Relaxed surfaces of InHf3S6 (R-3m)

Miller indices refer to the conventional cell with roughly a = 3.6 Å, c = 60.7 Å. A slab's termination, or an adsorbate's site, needn't be the most stable one. Unless it was free, the lattice is the bulk crystal's, which may come from another functional.

A (0001) slab (3 Hf, 1 In and 6 S atoms), relaxed in r2SCAN+rVV10 with the first 4 atoms held:
10
Lattice="3.5927 0 0 -1.7964 3.1114 0 0 0 32.6623" pbc="T T F"
S 0 0 13.399
Hf 1.796 1.037 14.836
S 0 2.074 16.333
In 0 2.074 19.281
S 0 0 7.492
Hf 1.796 1.037 8.946
S 0 2.074 10.403
S 0 2.074 22.24
Hf 0 0 23.734
S 1.796 1.037 25.174
